Relaxed structures: HfAuAl

One point defect at a time was put into HfAuAl: Hf vacancy; Au-on-Hf antisite. The perfect cell has 36 atoms. Its lattice was held, and the atoms relaxed.

A neutral Hf vacancy in HfAuAl (P-6m2), 36-atom cell, relaxed in r2SCAN (VASP):
{"group": "P-6m2", "cell": {"a": 8.847, "c": 9.495}, "sites": [["Al", "1d", "1/3", "2/3", 0.5], ["Al", "2h", "1/3", "2/3", 0.1562], ["Al", "3k", 0.334, 0.167, 0.5], ["Al", "6n", 0.3278, 0.1639, 0.1571], ["Au", "1f", "2/3", "1/3", 0.5], ["Au", "2i", "2/3", "1/3", 0.1826], ["Au", "3k", 0.1662, 0.3324, 0.5], ["Au", "6n", 0.1663, 0.3325, 0.1677], ["Hf", "2g", 0, 0, 0.329], ["Hf", "3j", 0.5037, 0.0075, 0], ["Hf", "6n", 0.0033, 0.5016, 0.33]]}

A neutral Hf vacancy in HfAuAl (P-6m2), 36-atom cell, relaxed in PBEsol (Quantum ESPRESSO):
{"group": "P-6m2", "cell": {"a": 8.827, "c": 9.401}, "sites": [["Al", "1d", "1/3", "2/3", 0.5], ["Al", "2h", "1/3", "2/3", 0.1568], ["Al", "3k", 0.334, 0.167, 0.5], ["Al", "6n", 0.3273, 0.1637, 0.1576], ["Au", "1f", "2/3", "1/3", 0.5], ["Au", "2i", "2/3", "1/3", 0.1836], ["Au", "3k", 0.1661, 0.3323, 0.5], ["Au", "6n", 0.1666, 0.3333, 0.1669], ["Hf", "2g", 0, 0, 0.3298], ["Hf", "3j", 0.504, 0.008, 0], ["Hf", "6n", 0.0034, 0.5017, 0.3303]]}

A neutral Au-on-Hf antisite in HfAuAl (P-6m2), 36-atom cell, relaxed in r2SCAN (VASP):
{"group": "P-6m2", "cell": {"a": 8.847, "c": 9.495}, "sites": [["Al", "1d", "1/3", "2/3", 0.5], ["Al", "2h", "1/3", "2/3", 0.1536], ["Al", "3k", 0.3344, 0.1672, 0.5], ["Al", "6n", 0.3284, 0.1642, 0.1589], ["Au", "1a", 0, 0, 0], ["Au", "1f", "2/3", "1/3", 0.5], ["Au", "2i", "2/3", "1/3", 0.1905], ["Au", "3k", 0.1659, 0.3317, 0.5], ["Au", "6n", 0.1681, 0.3362, 0.1672], ["Hf", "2g", 0, 0, 0.3327], ["Hf", "3j", 0.5083, 0.0165, 0], ["Hf", "6n", 0.005, 0.5025, 0.3305]]}

A neutral Au-on-Hf antisite in HfAuAl (P-6m2), 36-atom cell, relaxed in PBEsol (Quantum ESPRESSO):
{"group": "P-6m2", "cell": {"a": 8.827, "c": 9.401}, "sites": [["Al", "1d", "1/3", "2/3", 0.5], ["Al", "2h", "1/3", "2/3", 0.1544], ["Al", "3k", 0.3343, 0.1672, 0.5], ["Al", "6n", 0.3284, 0.1642, 0.1592], ["Au", "1a", 0, 0, 0], ["Au", "1f", "2/3", "1/3", 0.5], ["Au", "2i", "2/3", "1/3", 0.1907], ["Au", "3k", 0.1658, 0.3316, 0.5], ["Au", "6n", 0.168, 0.3359, 0.1664], ["Hf", "2g", 0, 0, 0.3326], ["Hf", "3j", 0.5081, 0.0163, 0], ["Hf", "6n", 0.0051, 0.5025, 0.3308]]}
